Relaxed surfaces of SrAl2Te2Se2 (Cccm)

Miller indices refer to the conventional cell with roughly a = 6.6 Å, b = 11.6 Å, c = 11.5 Å. A slab's termination, or an adsorbate's site, needn't be the most stable one. Unless it was free, the lattice is the bulk crystal's, which may come from another functional.

A (011) slab (12 Al, 12 Se, 6 Sr and 12 Te atoms), relaxed in r2SCAN+rVV10 with the first 14 atoms held:
42
Lattice="6.4961 0 0 0 16.1103 0 0 0 26.2187" pbc="T T F"
Te 1.657 4.749 11.727
Te 1.591 12.804 11.727
Se 4.872 7.463 11.779
Se 4.872 15.518 11.779
Sr 3.248 2.131 13.109
Al 6.386 6.115 13.067
Sr 0 10.186 13.109
Al 3.358 14.17 13.067
Al 3.358 6.202 13.152
Al 6.386 14.257 13.152
Se 4.872 4.854 14.439
Se 4.872 12.909 14.439
Te 1.591 7.568 14.492
Te 1.657 15.623 14.492
Te 5.148 0.685 7.49
Te 4.596 8.74 7.49
Se 1.878 3.506 7.773
Se 1.37 11.561 7.773
Al 3.357 1.997 8.903
Al 6.387 10.053 8.903
Al 0.285 2.159 8.952
Al 2.963 10.214 8.952
Sr 3.254 6.189 9.255
Sr 6.491 14.244 9.255
Se 1.768 0.728 10.231
Se 1.48 8.783 10.231
Te 4.98 3.446 10.407
Te 4.764 11.501 10.407
Te 4.98 0.816 15.812
Te 4.764 8.871 15.812
Se 1.768 3.534 15.988
Se 1.48 11.589 15.988
Sr 6.491 6.128 16.964
Sr 3.254 14.183 16.964
Al 0.285 2.103 17.267
Al 3.357 2.265 17.316
Al 2.963 10.158 17.267
Al 6.387 10.32 17.316
Se 1.878 0.756 18.446
Se 1.37 8.811 18.446
Te 5.148 3.577 18.728
Te 4.596 11.632 18.728

A (131) slab (16 Al, 16 Se, 8 Sr and 16 Te atoms), relaxed in r2SCAN+rVV10:
56
Lattice="11.3147 0 0 5.5945 11.7539 0 0 0 26.4908" pbc="T T F"
Se 2.975 1.101 7.97
Te 6.746 2.94 8.125
Al 4.292 3 8.081
Se 5.871 7.062 8.133
Te 9.705 8.945 8.058
Te 10.509 2.994 8.16
Sr 11.425 6.173 8.271
Te 13.338 8.934 8.429
Al 7.329 8.797 8.799
Se 2.922 4.734 8.897
Al 1.596 2.679 9.13
Al 4.485 8.66 9.244
Se 5.869 10.606 9.217
Sr 11.372 11.607 9.386
Al 9.939 2.429 10.662
Sr 5.96 5.179 10.658
Al 12.934 8.286 10.98
Se 8.689 0.395 11.053
Se 11.606 6.263 11.291
Te 1.082 2.154 11.638
Te 4.884 2.161 11.636
Te 7.744 8.023 11.644
Te 4.055 7.89 11.736
Se 8.682 3.965 12.04
Se 11.563 9.87 12.167
Al 10.238 7.913 12.336
Al 7.428 1.94 12.382
Sr 5.735 10.768 12.409
Al 4.389 1.467 14.109
Sr 11.677 4.392 14.081
Al 7.174 7.248 14.155
Se 5.849 5.29 14.324
Se 8.73 11.196 14.451
Te 9.668 7.138 14.847
Te 13.357 7.27 14.755
Te 6.933 1.246 14.855
Te 10.735 1.252 14.852
Se 5.806 8.898 15.199
Se 3.128 3.012 15.438
Al 4.478 6.875 15.511
Al 1.878 0.978 15.829
Sr 11.452 9.981 15.833
Sr 6.04 3.553 17.105
Al 12.927 6.501 17.247
Se 11.543 4.555 17.274
Al 10.221 0.727 17.361
Se 14.49 10.426 17.594
Al 10.083 6.364 17.692
Te 4.074 6.227 18.062
Sr 5.987 8.988 18.22
Te 1.308 0.413 18.33
Al 7.525 0.406 18.41
Te 5.071 0.467 18.366
Te 7.707 6.215 18.433
Se 11.541 8.099 18.358
Se 8.842 2.306 18.521

A (203) slab (20 Al, 20 Se, 10 Sr and 20 Te atoms), relaxed in r2SCAN+rVV10 with the first 22 atoms held:
70
Lattice="11.5017 0 0 -5.7508 14.9064 0 0 0 27.7405" pbc="T T F"
Sr 5.751 4.236 12.027
Te 10.601 1.018 12.616
Se 2.875 6.021 12.63
Al 2.936 8.421 12.558
Te 6.652 1.061 12.666
Al -2.936 8.565 12.725
Se -2.875 10.964 12.652
Sr 5.751 12.75 13.256
Al 2.814 2.029 13.787
Te 0.901 9.533 13.845
Se 8.626 4.573 13.881
Te 4.85 9.576 13.895
Se -2.875 14.536 13.859
Al 8.687 2.173 13.954
Sr 0 6.359 14.485
Al -2.814 10.544 15.016
Te 4.85 3.141 15.074
Te 0.901 3.185 15.124
Se -2.875 8.145 15.088
Se 2.875 13.088 15.11
Al 2.814 10.688 15.183
Sr 0 14.874 15.714
Te 4.627 11.581 7.306
Se 8.461 6.948 7.835
Te 0.859 5.301 8.664
Sr 6.262 9.216 8.76
Se -2.377 10.377 8.797
Te 4.703 5.133 8.859
Se 8.944 0.378 8.973
Al 4 13.045 9.174
Al 7.133 5.846 9.413
Al -2.685 12.517 9.367
Al -1.517 6.037 9.466
Sr -0.195 2.369 9.784
Te -0.718 13.971 10.035
Te -4.723 13.904 10.086
Se 8.636 4.124 10.196
Al 2.756 6.385 10.225
Se 2.875 8.801 10.173
Sr 0.172 10.641 10.756
Se 3.066 12.441 11.322
Al 2.837 14.84 11.285
Se 2.871 2.455 11.421
Al 3.099 0.07 11.51
Te 6.534 7.433 11.512
Te -0.862 7.548 11.487
Al 8.403 4.133 16.231
Te -0.783 11.676 16.229
Se 8.63 1.748 16.32
Te 6.613 11.561 16.253
Se 2.685 6.668 16.419
Al 2.914 4.269 16.455
Sr 5.578 8.469 16.984
Se 2.866 0.079 17.544
Al 2.995 12.724 17.515
Se 2.876 10.308 17.568
Te 6.469 5.139 17.706
Te -1.028 5.206 17.655
Sr 0.195 1.834 17.957
Al -4.234 13.072 18.274
Al -1.382 13.263 18.327
Al 8.436 6.593 18.373
Al 1.751 6.065 18.566
Se 2.558 3.824 18.768
Se 8.128 8.732 18.943
Te 1.048 13.976 18.881
Sr -0.511 9.893 18.981
Te 4.892 13.808 19.076
Se -2.71 12.161 19.905
Te 1.124 7.528 20.434

A (010) slab (16 Al, 16 Se, 8 Sr and 16 Te atoms), relaxed in r2SCAN+rVV10:
56
Lattice="11.2806 0 0 0 12.9923 0 0 0 26.9017" pbc="T T F"
Sr 2.82 0 8.497
Te 11.184 1.442 8.494
Te 5.543 5.054 8.494
Sr 8.46 6.496 8.497
Te 0.097 7.938 8.494
Te 5.737 11.551 8.494
Al 0.137 3.202 10.447
Al 5.778 3.294 10.447
Al 11.143 9.698 10.447
Al 5.503 9.79 10.447
Al 5.85 0.182 10.61
Se 3.946 1.708 10.636
Se 7.605 1.772 10.582
Se 1.965 4.724 10.582
Se 9.587 4.788 10.636
Al 0.209 6.315 10.61
Al 5.431 6.678 10.61
Se 7.334 8.204 10.636
Se 3.676 8.269 10.582
Se 9.316 11.22 10.582
Se 1.694 11.284 10.636
Al 11.071 12.811 10.61
Te 0.002 1.591 12.519
Te 5.642 4.905 12.519
Te 11.279 8.087 12.519
Te 5.639 11.401 12.519
Sr 8.46 3.208 13.451
Sr 2.82 3.288 13.451
Sr 2.82 9.704 13.451
Sr 8.46 9.784 13.451
Te 5.639 1.591 14.382
Te 11.279 4.905 14.382
Te 5.642 8.087 14.382
Te 0.002 11.401 14.382
Al 11.071 0.182 16.292
Se 1.694 1.708 16.266
Se 9.316 1.772 16.32
Se 3.676 4.724 16.32
Se 7.334 4.788 16.266
Al 5.431 6.315 16.292
Al 0.209 6.678 16.292
Se 9.587 8.204 16.266
Se 1.965 8.269 16.32
Se 7.605 11.22 16.32
Se 3.946 11.284 16.266
Al 5.85 12.811 16.292
Al 5.503 3.202 16.455
Al 11.143 3.294 16.455
Al 5.778 9.698 16.455
Al 0.137 9.79 16.455
Sr 2.82 0 18.405
Te 5.737 1.442 18.408
Te 0.097 5.054 18.408
Sr 8.46 6.496 18.405
Te 5.543 7.938 18.408
Te 11.184 11.551 18.408

A (132) slab (16 Al, 16 Se, 8 Sr and 16 Te atoms), relaxed in r2SCAN+rVV10:
56
Lattice="11.3147 0 0 -0.1257 13.0713 0 0 0 26.9125" pbc="T T F"
Te 10.426 4.078 7.534
Sr 0.151 7.204 8.245
Se 2.867 5.64 8.543
Se 5.737 7.889 8.472
Te 9.575 9.819 8.74
Al 1.358 3.983 8.772
Te 1.925 9.84 9.182
Al 7.224 9.426 9.484
Se 8.722 0.692 9.576
Al 9.844 2.767 9.773
Al 4.378 9.276 9.878
Te 4.837 2.212 10.279
Se 5.803 11.142 10.274
Te 1.027 2.258 10.616
Sr 5.436 5.482 10.564
Sr 11.078 12.029 10.778
Al 7.303 1.857 11.107
Se 0.154 6.477 11.218
Se 8.487 3.966 11.346
Al 1.482 8.506 11.444
Te 7.605 8.043 12.016
Te 3.907 8.007 12.153
Al 4.242 1.142 12.603
Se 2.832 12.158 12.584
Al 10.092 7.774 12.656
Se 0.098 9.718 13.01
Te 6.756 0.684 13.4
Sr 5.681 10.569 13.431
Te 10.531 0.711 13.513
Sr 0.165 3.898 13.481
Se 5.748 4.748 13.903
Al 1.729 0.253 14.31
Se 3.014 2.308 14.329
Al 7.069 6.692 14.257
Te 1.939 6.46 14.759
Te 9.556 6.424 14.896
Al 4.364 5.96 15.468
Se 8.674 10.5 15.567
Se 5.692 7.989 15.695
Al 9.858 12.609 15.805
Sr 6.083 2.437 16.134
Sr 0.41 8.984 16.348
Te 4.819 12.209 16.297
Se 0.043 3.324 16.638
Te 1.009 12.254 16.634
Al 1.468 5.191 17.035
Al 7.316 11.7 17.14
Se 8.565 0.703 17.336
Al 9.937 5.04 17.429
Te 3.921 4.626 17.731
Al 4.488 10.484 18.14
Te 7.586 4.648 18.172
Se 0.109 6.577 18.441
Se 2.979 8.827 18.37
Sr 5.694 7.263 18.668
Te 6.735 10.388 19.378

A (311) slab (20 Al, 20 Se, 10 Sr and 20 Te atoms), relaxed in r2SCAN+rVV10 with the first 28 atoms held:
70
Lattice="13.0719 0 0 4.6748 15.4171 0 0 0 26.7107" pbc="T T F"
Se 8.88 6.343 11.61
Se 11.217 14.052 11.61
Sr 16.927 13.602 11.787
Al 13.422 2.085 11.904
Te 6.48 2.834 11.919
Al 15.813 9.686 11.882
Te 8.834 10.538 11.983
Te 7.081 14.016 12.637
Te 4.76 6.302 12.701
Al 10.89 7.051 12.715
Al 13.174 14.867 12.737
Sr 12.06 10.951 12.833
Se 2.36 2.793 13.01
Se 4.698 10.501 13.01
Se 12.217 1.041 13.701
Se 14.554 8.75 13.701
Sr 7.192 8.3 13.878
Al 6.078 4.384 13.973
Al 8.362 12.2 13.996
Te 14.492 12.949 14.01
Te 12.171 5.235 14.074
Te 10.418 8.713 14.728
Te 8.097 1 14.792
Al 1.156 1.749 14.806
Al 3.439 9.565 14.828
Sr 2.325 5.649 14.924
Se 8.035 5.199 15.101
Se 10.372 12.908 15.101
Te 10.606 6.129 7.668
Te 6.512 1.453 8.241
Se 6.53 5.635 8.843
Se 8.626 13.737 8.937
Al 6.313 13.96 8.951
Sr 13.786 6.145 9.167
Al 5.595 3.592 9.421
Te 0.508 0.748 9.496
Se 3.26 3.967 9.53
Te 3.209 8.223 9.627
Se 5.471 11.891 9.551
Sr 9.075 3.768 9.766
Al 10.306 7.124 9.886
Al 4.504 6.055 10.116
Al 7.401 0.517 10.458
Te 12.156 3.875 10.599
Te 14.505 11.526 10.603
Al 7.579 12.349 10.657
Sr 3.821 0.923 10.823
Se 9.688 0.603 10.99
Se 12.09 8.204 10.974
Se 4.89 3.231 15.72
Se 7.162 11.047 15.736
Sr 10.756 2.911 15.888
Al 11.673 6.902 16.053
Te 4.747 7.725 16.108
Te 7.096 15.376 16.111
Al 7.176 3.316 16.252
Al 14.748 13.196 16.595
Al 8.946 12.127 16.825
Sr 5.502 0.065 16.945
Te 16.043 11.028 17.084
Te 0.998 3.086 17.215
Se 13.781 7.36 17.16
Se 15.992 15.284 17.181
Al 8.983 0.242 17.29
Sr 5.466 13.106 17.544
Al 12.939 5.291 17.76
Se 10.626 5.514 17.774
Se 12.722 13.616 17.868
Te 8.065 2.381 18.47
Te 8.646 13.121 19.043

A (111) slab (12 Al, 12 Se, 6 Sr and 12 Te atoms), relaxed in r2SCAN+rVV10:
42
Lattice="6.6047 0 0 3.1947 12.6193 0 0 0 28.8847" pbc="T T F"
Te 3.16 3.146 7.324
Te 5.129 9.823 7.282
Al 0.953 2.839 8.354
Sr 6.58 12.454 8.419
Se 1.979 7.198 8.525
Se 6.588 0.719 8.607
Al 3.375 9.11 8.856
Se 6.633 4.152 10.081
Sr 3.425 5.036 10.255
Se 8.534 10.423 10.302
Al 7.628 8.202 10.444
Al 5.897 1.902 10.602
Te 5.092 7.955 11.006
Te 3.318 1.764 11.095
Te 1.879 7.011 12.675
Te 6.779 0.811 12.803
Sr 3.389 10.011 13.198
Al 4.188 0.606 13.265
Al 5.964 6.813 13.311
Se 5.107 4.604 13.645
Se 6.709 10.939 13.557
Se 5.123 7.958 15.24
Se 3.521 1.623 15.328
Al 4.266 5.749 15.573
Al 6.042 11.956 15.62
Sr 6.841 2.551 15.687
Te 3.451 11.751 16.081
Te 1.747 5.551 16.21
Te 6.912 10.798 17.789
Te 5.138 4.607 17.879
Al 4.333 10.66 18.283
Al 2.602 4.36 18.441
Se 1.697 2.139 18.583
Sr 6.805 7.526 18.629
Se 3.597 8.41 18.803
Al 6.855 3.452 20.029
Se 3.642 11.843 20.278
Se 1.646 5.364 20.359
Sr 3.65 0.108 20.465
Al 2.672 9.723 20.531
Te 5.101 2.739 21.602
Te 7.07 9.416 21.56
